Relaxed structures from a DFT study of one H2O molecule in amorphous SiO2 of ordinary density, built by bond switching

They can include metastable forms, forms that only their symmetry keeps from distorting, and reference structures, such as a clean host or a free molecule. Many lattices were held, and may come from another functional. Learned potentials proposed many of the starting structures, and made any amorphous part.

A cell of the film with one added H2O (2 H, 73 O and 36 Si atoms), relaxed in r2SCAN+rVV10:
111
Lattice="11.4736 -0.0579 0.1384 -0.0578 11.8644 0.1829 0.1383 0.1832 11.6445" pbc="T T T"
O 4.311 7.258 0.334
O 5.995 10.356 0.256
O 9.332 9.764 0.481
O 6.547 2.923 0.649
Si 4.955 3.121 0.736
O 9.536 4.383 0.729
Si 0.652 1.086 0.971
O 11.352 2.433 0.973
O 8.812 1.859 1.101
O 11.026 11.666 1.116
O 4.739 4.572 1.423
Si 9.934 2.999 1.469
O 4.303 1.936 1.641
O 2.127 8.247 1.561
Si 3.687 7.849 1.686
Si 10.215 10.393 1.665
Si 5.759 10.14 1.832
O 4.483 9.199 2.095
O 11.227 9.25 2.186
O 1.352 0.926 2.406
O 7.017 9.401 2.528
O 5.601 11.602 2.514
Si 1.181 8.932 2.688
Si 4.815 5.383 2.831
O 3.82 6.652 2.781
Si 4.781 0.98 2.858
O 9.19 10.837 2.874
O 10.117 3.283 3.033
O 6.285 5.998 3.225
O 1.916 10.278 3.188
Si 8.134 9.805 3.603
O 3.53 0.436 3.705
O 8.849 5.479 3.662
Si 1.948 11.808 3.697
O 5.736 1.889 3.823
H 8.911 0.805 3.918
O 1.027 7.868 3.887
O 4.423 4.287 3.982
Si 10.096 4.52 4.061
O 11.467 5.387 4.103
O 8.98 8.517 4.103
H 7.465 1.489 4.259
Si 7.379 5.492 4.316
O 8.384 1.309 4.563
Si 5.466 3.263 4.693
O 6.917 3.978 4.7
Si 0.429 6.732 4.851
O 7.466 10.461 4.934
O 1.168 11.908 5.092
O 10.909 9.854 5.301
O 9.849 3.849 5.483
Si 9.839 8.647 5.49
O 10.221 0.458 5.686
O 7.459 6.297 5.733
O 10.582 7.25 5.761
O 1.473 6.356 6.011
Si 11.346 11.265 6.003
O 4.931 2.829 6.142
Si 8.788 1.098 6.354
O 7.321 1.949 6.549
Si 7.684 10.197 6.549
O 8.809 9.034 6.683
O 5.269 0.336 6.855
Si 5.832 1.834 7.082
Si 9.788 3.672 7.073
O 8.199 11.563 7.216
Si 7.473 5.767 7.276
O 3.678 6.347 7.341
O 6.308 9.797 7.293
O 9.567 2.118 7.391
O 0.308 10.952 7.369
Si 2.092 6.66 7.465
O 8.615 4.668 7.595
O 6.018 5.127 7.581
O 11.228 4.076 7.667
O 3.773 10.197 7.773
O 1.98 8.22 7.886
Si 5.232 10.856 7.92
Si 4.603 5.431 8.283
O 7.696 7.01 8.275
O 5.638 2.236 8.65
O 3.802 4.07 8.553
O 1.403 5.77 8.64
Si 2.841 9.301 8.734
Si 0.373 4.557 8.951
Si 0.452 11.062 8.959
O 0.604 0.764 9.162
O 3.113 1.662 9.202
Si 4.283 2.764 9.358
O 1.778 10.272 9.47
O 5.613 11.248 9.456
O 1.093 3.306 9.692
O 4.821 6.137 9.72
O 3.869 8.603 9.772
O 10.658 10.336 9.81
Si 1.635 1.785 9.854
Si 7.85 7.275 9.859
O 10.6 5.016 9.988
O 8.054 10.612 10.034
O 9.106 8.24 10.146
O 8.569 3.252 10.439
O 6.479 7.982 10.392
Si 4.906 7.569 10.45
Si 9.344 9.787 10.523
O 8.147 5.868 10.614
Si 6.735 11.317 10.616
Si 9.246 4.704 10.806
O 7.235 0.947 10.902
O 4.479 3.179 10.903
O 1.841 1.32 11.399
Si 7.853 2.283 11.547

A cell of the film with one added H2O (2 H, 73 O and 36 Si atoms), relaxed in r2SCAN+rVV10:
111
Lattice="11.4736 -0.0579 0.1384 -0.0578 11.8644 0.1829 0.1383 0.1832 11.6445" pbc="T T T"
O 4.322 7.277 0.337
O 6.077 10.27 0.309
O 9.377 9.688 0.5
O 3.215 10.962 0.589
O 6.523 2.877 0.748
Si 4.932 3.105 0.709
O 9.49 4.353 0.734
Si 0.617 1.08 0.901
O 11.019 11.656 0.945
O 8.812 1.811 1.048
O 11.328 2.434 0.953
O 4.708 4.558 1.392
O 4.16 1.943 1.545
Si 9.898 2.96 1.465
O 2.2 8.322 1.589
Si 10.258 10.407 1.638
Si 3.736 7.84 1.721
Si 5.749 10.166 1.884
O 4.61 9.087 2.217
O 11.321 9.319 2.168
O 1.286 0.823 2.327
O 5.452 11.635 2.452
Si 1.223 8.944 2.728
O 7.036 9.613 2.686
Si 4.662 1.018 2.789
Si 4.816 5.357 2.808
O 3.802 6.606 2.774
O 9.304 10.886 2.869
O 10.079 3.222 3.032
O 6.305 5.962 3.17
O 1.909 10.234 3.414
O 3.433 0.524 3.71
O 5.652 1.929 3.678
O 8.878 5.438 3.724
Si 8.217 9.978 3.686
Si 1.881 11.822 3.704
O 0.986 7.779 3.816
O 4.439 4.301 3.992
Si 10.072 4.409 4.112
O 8.962 8.599 4.144
O 11.442 5.275 4.201
Si 7.375 5.476 4.295
Si 5.499 3.231 4.61
O 6.94 3.96 4.683
Si 0.412 6.685 4.838
O 1.062 0.211 4.854
O 7.682 10.647 5.09
O 10.867 9.935 5.304
O 9.813 3.648 5.505
Si 9.854 8.672 5.501
O 10.018 0.556 5.669
O 7.422 6.309 5.701
O 10.597 7.273 5.744
O 1.473 6.351 5.995
Si 11.223 11.382 5.957
O 5.042 2.755 6.077
O 7.438 1.748 6.364
Si 8.859 1.021 6.73
Si 7.796 10.207 6.674
O 5.351 0.256 6.846
O 8.887 9.014 6.759
Si 5.928 1.75 6.981
Si 9.767 3.658 7.107
Si 7.453 5.786 7.242
O 6.392 9.765 7.334
O 0.169 11.12 7.341
O 3.65 6.358 7.355
Si 2.067 6.677 7.449
O 8.574 4.656 7.544
O 11.212 4.126 7.63
O 6.003 5.161 7.571
O 8.333 11.473 7.554
O 9.549 2.144 7.673
O 3.833 10.139 7.747
O 1.952 8.247 7.838
Si 5.285 10.797 7.944
O 7.717 7.007 8.25
Si 4.588 5.437 8.277
O 5.731 2.202 8.541
O 3.845 4.033 8.491
O 1.354 5.822 8.638
Si 2.835 9.301 8.691
Si 0.348 4.586 8.93
Si 0.421 11.119 8.926
O 0.625 0.809 9.156
O 3.169 1.656 9.181
Si 4.379 2.735 9.279
O 1.779 10.33 9.365
O 5.615 11.185 9.491
O 1.135 3.349 9.617
O 4.771 6.129 9.726
Si 1.676 1.839 9.8
Si 7.838 7.288 9.834
O 3.795 8.591 9.787
O 10.672 10.351 9.813
O 10.554 4.956 9.982
O 9.089 8.261 10.11
O 8.084 10.653 10.106
O 6.445 7.986 10.323
O 8.454 3.267 10.448
Si 4.875 7.57 10.442
Si 9.36 9.79 10.541
O 8.137 5.893 10.612
Si 6.725 11.285 10.674
O 4.608 3.169 10.814
Si 9.192 4.689 10.816
O 7.138 0.951 10.915
O 1.853 1.416 11.362
Si 7.796 2.265 11.57
H 2.898 10.47 11.71
H 3.093 11.99 11.827

A cell of the film with one added H2O (2 H, 73 O and 36 Si atoms), relaxed in r2SCAN+rVV10:
111
Lattice="11.4736 -0.0579 0.1384 -0.0578 11.8644 0.1829 0.1383 0.1832 11.6445" pbc="T T T"
O 4.266 7.264 0.306
O 5.999 10.329 0.288
O 9.38 9.643 0.503
O 6.529 2.854 0.721
Si 4.945 3.131 0.698
O 9.521 4.35 0.763
Si 0.62 1.04 0.88
O 11.34 2.403 0.938
O 10.997 11.627 0.974
O 8.817 1.816 1.08
O 4.766 4.597 1.373
Si 9.927 2.947 1.482
O 4.146 2.014 1.57
O 2.135 8.275 1.601
Si 10.232 10.377 1.649
Si 3.699 7.844 1.685
Si 5.707 10.196 1.864
O 4.499 9.169 2.112
O 11.286 9.307 2.243
O 1.294 0.812 2.311
O 5.362 11.66 2.415
O 6.954 9.614 2.695
Si 4.637 1.068 2.799
Si 4.856 5.386 2.796
O 3.846 6.644 2.766
Si 1.208 8.948 2.767
O 9.239 10.863 2.85
O 10.132 3.215 3.047
O 6.341 5.987 3.177
O 1.951 10.254 3.362
O 3.413 0.571 3.73
O 5.665 1.936 3.683
O 8.905 5.429 3.718
Si 8.161 9.965 3.683
Si 1.874 11.836 3.707
O 1.026 7.81 3.889
O 4.467 4.321 3.969
Si 10.106 4.413 4.116
O 8.901 8.584 4.137
O 11.466 5.299 4.186
Si 7.407 5.482 4.299
Si 5.514 3.249 4.607
O 6.959 3.967 4.678
O 1.032 0.187 4.841
Si 0.41 6.693 4.865
O 7.641 10.642 5.085
O 10.823 9.927 5.271
O 9.856 3.674 5.522
Si 9.811 8.664 5.485
O 9.986 0.548 5.646
O 7.46 6.306 5.708
O 10.566 7.271 5.725
Si 11.185 11.367 5.943
O 1.433 6.33 6.04
O 5.041 2.774 6.068
O 7.426 1.752 6.352
Si 8.84 1.016 6.72
O 8.855 9.01 6.749
Si 7.765 10.205 6.672
O 5.333 0.267 6.829
Si 5.916 1.758 6.974
Si 9.78 3.649 7.125
Si 7.463 5.775 7.248
O 3.651 6.349 7.334
O 6.36 9.767 7.328
O 0.124 11.101 7.321
O 6.005 5.149 7.543
Si 2.069 6.67 7.474
O 8.308 11.471 7.548
O 8.589 4.651 7.561
O 9.54 2.131 7.662
O 11.218 4.09 7.687
O 3.806 10.154 7.743
O 1.956 8.239 7.841
Si 5.256 10.809 7.932
Si 4.593 5.432 8.255
O 7.699 6.991 8.27
O 5.734 2.211 8.535
O 3.847 4.033 8.481
O 1.387 5.792 8.664
Si 2.814 9.309 8.704
Si 0.405 11.13 8.906
Si 0.386 4.555 8.97
O 0.624 0.83 9.1
O 3.184 1.649 9.175
Si 4.378 2.737 9.276
O 1.769 10.366 9.328
O 5.623 11.215 9.468
O 1.166 3.325 9.671
O 4.788 6.134 9.698
Si 1.695 1.795 9.809
O 3.835 8.611 9.756
O 10.634 10.413 9.8
Si 7.848 7.271 9.852
O 10.614 4.984 10.038
O 9.118 8.229 10.096
O 8.06 10.572 10.12
Si 4.877 7.571 10.424
O 6.461 7.961 10.372
O 8.516 3.261 10.463
Si 9.382 9.757 10.54
O 8.166 5.877 10.629
Si 6.735 11.288 10.646
H 0.27 7.2 10.701
O 4.606 3.188 10.809
Si 9.233 4.688 10.843
O 0.706 8.056 10.804
O 7.211 0.939 10.888
O 1.854 1.309 11.349
Si 7.83 2.257 11.569
H 1.172 8.025 11.654

A cell of the film with one added H2O (2 H, 73 O and 36 Si atoms), relaxed in r2SCAN+rVV10:
111
Lattice="11.4736 -0.0579 0.1384 -0.0578 11.8644 0.1829 0.1383 0.1832 11.6445" pbc="T T T"
O 1.632 4.976 0.157
O 4.279 7.282 0.302
O 6 10.325 0.285
H 1.111 4.207 0.438
O 9.346 9.681 0.511
Si 4.945 3.152 0.721
H 1.311 5.71 0.698
O 6.525 2.833 0.79
O 9.525 4.354 0.768
Si 0.615 1.054 0.895
O 11.359 2.44 0.958
O 10.967 11.665 0.983
O 8.832 1.811 1.074
O 4.804 4.624 1.382
Si 9.919 2.953 1.49
O 4.115 2.051 1.59
O 2.127 8.269 1.582
Si 3.689 7.853 1.675
Si 10.211 10.406 1.657
Si 5.69 10.21 1.861
O 4.484 9.184 2.107
O 11.275 9.326 2.209
O 1.27 0.818 2.331
O 5.342 11.684 2.383
Si 1.195 8.945 2.73
O 6.936 9.642 2.705
Si 4.618 1.082 2.796
Si 4.859 5.409 2.804
O 3.843 6.66 2.765
O 9.229 10.877 2.868
O 10.117 3.21 3.057
O 6.338 6.017 3.202
O 1.932 10.25 3.342
O 3.404 0.561 3.725
O 5.647 1.936 3.693
O 8.905 5.433 3.723
Si 8.146 9.977 3.692
Si 1.866 11.825 3.711
O 0.99 7.813 3.855
O 4.467 4.337 3.973
Si 10.1 4.412 4.125
O 8.883 8.59 4.139
O 11.463 5.295 4.174
Si 7.407 5.49 4.308
Si 5.511 3.259 4.606
O 6.961 3.969 4.665
Si 0.402 6.696 4.847
O 1.044 0.164 4.862
O 7.632 10.652 5.096
O 10.814 9.921 5.272
O 9.861 3.676 5.532
Si 9.8 8.659 5.484
O 10.002 0.545 5.662
O 7.472 6.301 5.723
O 10.559 7.267 5.719
O 1.444 6.339 6.009
Si 11.188 11.35 5.955
O 5.054 2.792 6.075
O 7.444 1.764 6.356
Si 8.854 1.023 6.73
Si 7.763 10.212 6.682
O 5.347 0.284 6.824
O 8.847 9.012 6.75
Si 5.933 1.776 6.975
Si 9.804 3.654 7.138
Si 7.477 5.769 7.262
O 3.662 6.316 7.316
O 6.357 9.781 7.343
O 0.118 11.061 7.335
Si 2.083 6.649 7.449
O 8.604 4.648 7.575
O 6.022 5.138 7.554
O 8.314 11.477 7.554
O 9.56 2.133 7.673
O 11.243 4.1 7.685
O 3.796 10.195 7.74
O 1.988 8.223 7.814
Si 5.256 10.833 7.933
Si 4.603 5.418 8.257
O 7.714 6.989 8.278
O 5.755 2.213 8.54
O 3.86 4.02 8.495
O 1.392 5.798 8.647
Si 2.838 9.296 8.676
Si 0.413 11.093 8.916
Si 0.402 4.561 8.984
O 0.672 0.785 9.102
O 3.216 1.636 9.209
Si 4.404 2.735 9.295
O 1.744 10.272 9.352
O 5.605 11.234 9.473
O 1.163 3.293 9.642
O 4.805 6.131 9.692
O 3.85 8.598 9.729
Si 1.715 1.782 9.811
O 10.649 10.388 9.84
Si 7.853 7.277 9.859
O 10.594 4.938 10.02
O 9.108 8.256 10.111
O 8.051 10.615 10.106
Si 4.886 7.563 10.421
O 6.466 7.97 10.369
O 8.472 3.277 10.486
Si 9.349 9.786 10.548
O 8.176 5.894 10.646
Si 6.717 11.307 10.652
O 4.656 3.188 10.821
Si 9.229 4.689 10.845
O 7.186 0.952 10.907
O 1.846 1.318 11.363
Si 7.812 2.264 11.595

A cell of the film with one added H2O (2 H, 73 O and 36 Si atoms), relaxed in r2SCAN+rVV10:
111
Lattice="11.4736 -0.0579 0.1384 -0.0578 11.8644 0.1829 0.1383 0.1832 11.6445" pbc="T T T"
O 4.287 7.221 0.286
O 9.408 9.648 0.509
Si 4.977 3.152 0.68
O 6.519 2.73 0.8
Si 0.627 1.059 0.89
O 11.327 2.413 0.943
O 9.443 4.319 0.884
O 11.039 11.627 0.934
O 8.835 1.767 1.142
O 4.917 4.666 1.273
O 4.068 2.164 1.596
Si 9.925 2.917 1.561
Si 3.725 7.855 1.644
O 2.167 8.25 1.629
Si 10.272 10.398 1.645
Si 5.675 10.269 1.78
O 4.546 9.165 2.06
O 11.319 9.326 2.243
O 5.201 11.735 2.213
O 1.253 0.841 2.344
Si 4.586 1.131 2.745
Si 5.018 5.407 2.709
O 3.957 6.644 2.731
O 6.937 9.837 2.661
Si 1.242 8.96 2.776
O 9.289 10.946 2.824
O 10.171 3.158 3.125
O 6.469 6.023 3.133
O 2.001 10.291 3.307
O 5.693 1.908 3.629
Si 8.17 10.088 3.641
O 3.404 0.633 3.722
O 8.997 5.411 3.691
Si 1.881 11.853 3.708
O 4.594 4.34 3.869
H 2.843 6.182 3.888
O 1.085 7.892 3.954
O 8.847 8.667 4.03
O 0.069 5.302 4.084
Si 10.179 4.4 4.161
Si 7.512 5.479 4.268
Si 5.606 3.242 4.531
O 7.051 3.952 4.597
O 2.339 5.874 4.671
O 1.079 0.147 4.874
Si 0.564 6.648 4.891
O 7.682 10.739 5.064
O 10.821 9.924 5.252
H 2.928 5.906 5.449
O 10.511 7.221 5.412
Si 9.81 8.63 5.351
O 9.89 3.71 5.589
O 10.053 0.559 5.675
O 7.523 6.287 5.686
O 5.117 2.82 6.006
Si 11.216 11.333 5.956
O 7.473 1.739 6.342
O 0.955 6.598 6.48
O 8.851 8.97 6.638
Si 7.814 10.209 6.62
Si 8.889 1.011 6.731
O 5.335 0.304 6.767
Si 5.952 1.783 6.929
Si 9.773 3.664 7.187
Si 7.458 5.786 7.234
O 3.423 6.239 7.209
O 6.385 9.794 7.253
O 0.162 11.061 7.343
O 5.928 5.294 7.447
O 8.365 11.448 7.537
O 8.5 4.593 7.586
O 9.559 2.128 7.695
Si 1.925 6.715 7.716
O 3.84 10.183 7.737
O 11.174 4.145 7.817
Si 5.302 10.846 7.868
Si 4.511 5.499 8.167
O 2.066 8.235 8.203
O 7.744 6.964 8.29
O 5.746 2.241 8.484
O 3.87 4.071 8.491
Si 2.923 9.435 8.834
O 1.384 5.794 8.93
Si 0.435 11.148 8.928
O 0.625 0.852 9.114
Si 0.352 4.558 9.113
O 3.203 1.682 9.188
Si 4.408 2.764 9.255
O 1.833 10.471 9.409
O 5.701 11.269 9.389
O 4.649 6.352 9.528
O 1.167 3.316 9.737
Si 1.713 1.799 9.837
O 10.714 10.346 9.835
Si 7.893 7.246 9.873
O 3.983 8.89 9.928
O 9.163 8.206 10.122
O 8.108 10.555 10.087
O 10.585 4.943 10.183
Si 4.913 7.664 10.425
O 6.51 7.944 10.387
O 8.489 3.252 10.543
Si 9.412 9.743 10.547
Si 6.779 11.284 10.595
O 8.151 5.868 10.69
O 4.689 3.212 10.781
O 7.273 0.908 10.884
Si 9.2 4.67 10.956
O 1.884 1.317 11.375
Si 7.852 2.207 11.63
O 6.137 10.495 11.849

A cell of the film with one added H2O (2 H, 73 O and 36 Si atoms), relaxed in r2SCAN+rVV10:
111
Lattice="11.4736 -0.0579 0.1384 -0.0578 11.8644 0.1829 0.1383 0.1832 11.6445" pbc="T T T"
O 4.233 7.214 0.291
O 5.934 10.299 0.258
O 9.297 9.616 0.5
Si 4.89 3.108 0.711
O 6.473 2.827 0.778
O 9.483 4.302 0.766
Si 0.565 0.983 0.879
O 11.287 2.345 0.912
O 10.945 11.567 0.977
O 8.764 1.772 1.076
O 4.705 4.584 1.368
Si 9.885 2.894 1.475
O 4.068 2.003 1.576
O 2.087 8.208 1.58
Si 3.649 7.818 1.655
Si 10.166 10.325 1.654
Si 5.647 10.179 1.839
O 4.433 9.156 2.065
O 11.213 9.227 2.208
O 1.219 0.773 2.322
O 5.304 11.649 2.37
O 6.909 9.604 2.643
Si 1.144 8.876 2.723
Si 4.565 1.033 2.788
Si 4.836 5.365 2.789
O 3.859 6.656 2.782
O 9.192 10.811 2.864
O 10.105 3.144 3.043
O 6.329 5.942 3.163
O 1.869 10.196 3.317
O 3.35 0.506 3.709
O 5.587 1.896 3.684
O 8.885 5.362 3.703
Si 8.085 9.917 3.674
Si 1.811 11.769 3.695
O 0.966 7.752 3.865
O 4.434 4.309 3.968
Si 10.078 4.341 4.112
O 8.822 8.529 4.12
O 11.438 5.226 4.191
Si 7.39 5.427 4.287
H 4.725 7.933 4.429
Si 5.471 3.217 4.596
O 6.926 3.913 4.651
O 0.992 0.098 4.849
Si 0.354 6.641 4.848
O 5.238 8.548 4.973
O 7.587 10.611 5.073
O 10.759 9.855 5.272
O 9.817 3.608 5.52
Si 9.735 8.598 5.466
O 9.951 0.487 5.646
O 7.459 6.232 5.706
O 10.5 7.207 5.7
H 5.048 8.31 5.89
Si 11.135 11.289 5.943
O 1.384 6.298 6.029
O 5.011 2.757 6.067
O 7.395 1.713 6.345
Si 7.697 10.152 6.65
Si 8.8 0.957 6.713
O 8.774 8.946 6.727
O 5.289 0.245 6.81
Si 5.885 1.733 6.963
Si 9.754 3.582 7.124
Si 7.445 5.71 7.245
O 3.616 6.292 7.308
O 6.3 9.731 7.344
O 0.067 11.017 7.327
O 5.975 5.105 7.527
Si 2.029 6.607 7.462
O 8.253 11.413 7.53
O 8.561 4.581 7.571
O 9.509 2.063 7.662
O 11.198 4.023 7.675
O 3.748 10.141 7.732
O 1.934 8.176 7.844
Si 5.204 10.797 7.921
Si 4.563 5.381 8.239
O 7.674 6.928 8.266
O 5.708 2.177 8.528
O 3.816 3.986 8.48
O 1.349 5.738 8.657
Si 2.787 9.265 8.687
Si 0.363 11.069 8.907
Si 0.348 4.495 8.967
O 0.625 0.767 9.076
O 3.17 1.6 9.198
Si 4.357 2.698 9.281
O 1.697 10.252 9.349
O 5.556 11.208 9.456
O 1.141 3.269 9.665
O 4.754 6.099 9.674
O 3.805 8.569 9.739
Si 1.672 1.741 9.813
Si 7.819 7.24 9.842
O 10.603 10.371 9.839
O 10.559 4.891 10.016
O 9.06 8.239 10.066
O 8.008 10.607 10.108
Si 4.847 7.528 10.412
O 6.426 7.927 10.353
O 8.424 3.245 10.48
Si 9.3 9.761 10.537
O 8.154 5.869 10.646
Si 6.663 11.288 10.639
O 4.593 3.161 10.81
Si 9.192 4.65 10.848
O 7.111 0.937 10.901
O 1.805 1.241 11.351
Si 7.758 2.239 11.591
